Relaxed point defects in CdZnGe2O6 (R-3)

Each is one defect in a periodic cell, named by the atoms that it adds and removes. Nearby atoms may have rearranged, and its site needn't be the most stable one. Unless it was free, the lattice is the bulk crystal's, which may come from another functional.

One Cd vacancy (Cd21Ge44O132Zn22, charge -2), relaxed in r2SCAN:
219
Lattice="10.0792 -8.7289 0 -10.0792 -2.9096 9.631 -2.5198 -10.1837 -9.631" pbc="T T T"
O 6.871 -17.398 -8.469
O -0.853 -10.35 -8.467
O 4.047 -15.879 -8.396
O 1.654 -14.74 -8.366
O -0.632 -13.033 -8.427
Ge 5.029 -14.548 -7.456
Ge -2.516 -10.188 -7.483
Ge 0.004 -14.528 -7.434
Ge 7.53 -15.999 -7.266
Ge 0.027 -11.623 -7.263
Ge 2.54 -16.023 -7.17
O 3.193 -17.522 -6.254
O 5.945 -15.752 -6.289
O 3.534 -14.739 -6.258
O 0.589 -13.121 -6.281
O 5.6 -13.149 -6.259
O 3.464 -11.37 -6.254
O -1.516 -11.321 -6.347
O -3.997 -10.487 -6.35
O 1.032 -10.376 -6.282
O -2.038 -8.756 -6.348
O 0.941 -15.735 -6.231
O -1.524 -14.661 -6.249
Cd 0.017 -17.466 -5.263
Cd 2.514 -13.076 -5.254
Cd 5.394 -17.606 -5.17
Cd -2.563 -12.728 -5.17
Cd -0.301 -8.967 -5.166
Cd 2.585 -18.862 -4.361
Cd 5.021 -14.61 -4.355
Cd -0.063 -14.529 -4.357
Cd 0.023 -5.905 -4.359
Cd 2.475 -10.137 -4.346
O -0.553 -18.86 -3.359
O 6.982 -14.514 -3.359
O -6.038 -12.884 -3.362
O 4.018 -12.902 -3.357
O -8.468 -11.882 -3.377
O 6.626 -11.914 -3.368
O 4.462 -10.14 -3.359
O -1.009 -4.186 -3.377
O 1.495 -17.246 -3.343
O -0.932 -16.275 -3.346
O 4.091 -16.283 -3.333
O -3.061 -14.496 -3.334
O 1.928 -14.499 -3.35
O -1.008 -12.885 -3.314
O -3.418 -11.88 -3.282
O 1.59 -11.887 -3.348
O -5.605 -10.137 -3.318
O -0.594 -10.121 -3.275
O -3.539 -8.554 -3.278
O 1.489 -8.5 -3.32
O -0.935 -7.536 -3.313
Ge 0.019 -20.369 -2.424
Ge -2.516 -15.995 -2.395
Ge 2.519 -16.002 -2.396
Ge 5.037 -11.65 -2.416
Ge -5.001 -11.636 -2.404
Ge -0.014 -11.614 -2.396
Ge -2.536 -7.306 -2.399
Ge 2.512 -7.281 -2.374
Ge 0.003 -17.46 -2.153
Ge -7.537 -13.083 -2.178
Ge 2.509 -13.092 -2.164
Ge 5.037 -8.736 -2.158
Ge -2.518 -4.388 -2.177
Ge -2.523 -13.077 -2.138
Ge -5.026 -8.729 -2.137
Ge -0.011 -8.744 -2.131
O -1.537 -20.49 -1.272
O -9.194 -12.916 -1.261
O -1.54 -3.039 -1.261
O 0.678 -18.981 -1.228
O -1.651 -17.289 -1.229
O -4.064 -16.125 -1.226
O 0.977 -16.124 -1.213
O -6.887 -14.609 -1.238
O -1.849 -14.616 -1.202
O 3.182 -14.604 -1.224
O -4.169 -12.922 -1.179
O 0.881 -12.908 -1.219
O 5.913 -12.916 -1.238
O -6.572 -11.765 -1.232
O -1.52 -11.774 -1.166
O 3.506 -11.76 -1.229
O -4.398 -10.253 -1.166
O 5.718 -10.254 -1.243
O 0.681 -10.248 -1.17
O 3.405 -8.551 -1.205
O -6.695 -8.549 -1.201
O -1.643 -8.526 -1.161
O -4.067 -7.383 -1.175
O 0.982 -7.389 -1.191
O 6.02 -7.389 -1.235
O -1.859 -5.883 -1.229
O 3.2 -5.88 -1.21
O 0.872 -4.192 -1.229
Zn -2.516 -18.936 -0.503
Zn -5.044 -14.551 -0.482
Zn -10.085 -14.532 -0.505
Zn 0.007 -14.538 -0.493
Zn -7.539 -10.201 -0.478
Zn -2.525 -10.185 -0.547
Zn 2.529 -10.186 -0.479
Zn 7.58 -10.192 -0.512
Zn -5.044 -5.812 -0.489
Zn -0.017 -5.825 -0.472
Zn 5.048 -5.814 -0.449
Zn -7.565 -16.017 0.511
Zn -2.506 -16 0.495
Zn 2.512 -16.026 0.5
Zn -10.062 -11.62 0.498
Zn -5.033 -11.631 0.494
Zn -0.004 -11.631 0.498
Zn 5.039 -11.638 0.494
Zn -2.508 -7.287 0.506
Zn 2.527 -7.256 0.528
Zn 7.535 -7.282 0.501
Zn 0.027 -2.932 0.501
O -0.995 -18.782 1.199
O -3.412 -17.623 1.221
O -5.712 -15.936 1.241
O -8.508 -14.421 1.223
O 4.169 -13.275 1.247
O -8.211 -11.578 1.237
O 6.68 -8.937 1.196
O -0.867 -4.56 1.237
O -3.188 -2.881 1.218
O -0.966 -1.362 1.16
O -0.664 -15.953 1.256
O -3.487 -14.438 1.262
O 1.547 -14.444 1.255
O -5.896 -13.267 1.254
O -0.859 -13.276 1.263
O -3.184 -11.579 1.265
O 1.85 -11.575 1.263
O -6.031 -10.076 1.276
O -0.964 -10.06 1.275
O 4.068 -10.067 1.252
O -8.443 -8.918 1.279
O -3.398 -8.906 1.273
O 1.663 -8.89 1.272
O -5.727 -7.222 1.27
O -0.659 -7.198 1.278
O 4.378 -7.217 1.277
O -3.498 -5.719 1.255
O 1.554 -5.692 1.282
Ge -0.018 -17.492 2.192
Ge -7.545 -13.088 2.18
Ge -2.511 -13.095 2.185
Ge 2.52 -13.096 2.181
Ge -5.055 -8.743 2.193
Ge 0.009 -8.712 2.195
Ge 5.077 -8.729 2.19
Ge -2.512 -4.381 2.177
Ge -5.034 -14.55 2.425
Ge 0.003 -14.57 2.425
Ge -2.516 -10.18 2.419
Ge 2.538 -10.175 2.429
Ge -5.04 -5.826 2.424
Ge -2.506 -1.489 2.363
Ge -7.598 -10.2 2.457
Ge 0.018 -5.781 2.46
O -1.529 -17.68 3.347
O 5.998 -9.947 3.342
O -1.932 -2.983 3.343
O -1.578 -14.288 3.383
O -4.006 -13.318 3.385
O 1.03 -13.328 3.382
O -6.981 -11.696 3.382
O -1.958 -11.689 3.386
O 3.087 -11.691 3.38
O -9.218 -10.014 3.38
O -4.101 -9.916 3.393
O 0.958 -9.895 3.394
O -6.557 -8.962 3.405
O -1.488 -8.945 3.393
O 3.576 -8.943 3.387
O -9.524 -7.353 3.387
O -4.5 -7.333 3.392
O 0.57 -7.302 3.404
O -1.591 -5.568 3.379
O -6.622 -5.549 3.38
O -4.014 -4.589 3.374
Cd 0.012 -11.634 4.321
Cd -2.519 -16.021 4.357
Cd -5.031 -11.648 4.355
Cd -7.566 -7.27 4.357
Cd -2.536 -7.281 4.351
Cd -5.021 -2.905 4.355
Cd -2.515 -13.098 5.299
Cd -5.054 -8.743 5.312
Cd 0.003 -8.721 5.309
Cd -7.551 -4.369 5.299
Cd -2.457 -4.353 5.281
O -0.545 -13.057 6.238
O 1.506 -11.415 6.239
O -0.939 -10.46 6.243
O -3.552 -11.424 6.266
O -5.984 -10.461 6.29
O -8.109 -8.681 6.293
O -3.083 -8.678 6.264
O -6.057 -7.055 6.276
O -1.023 -7.051 6.275
O -8.485 -6.098 6.27
O -3.445 -6.076 6.269
O -5.591 -4.309 6.264
Ge -2.517 -10.187 7.216
Ge -10.081 -5.838 7.206
Ge -5.03 -5.812 7.224
Ge 0.008 -11.646 7.437
Ge -7.553 -7.278 7.479
Ge -2.518 -7.272 7.465
O -1.644 -11.474 8.357
O -1.849 -8.795 8.383
O -4.166 -7.097 8.396
O -6.576 -5.93 8.398
O -9.401 -4.433 8.357
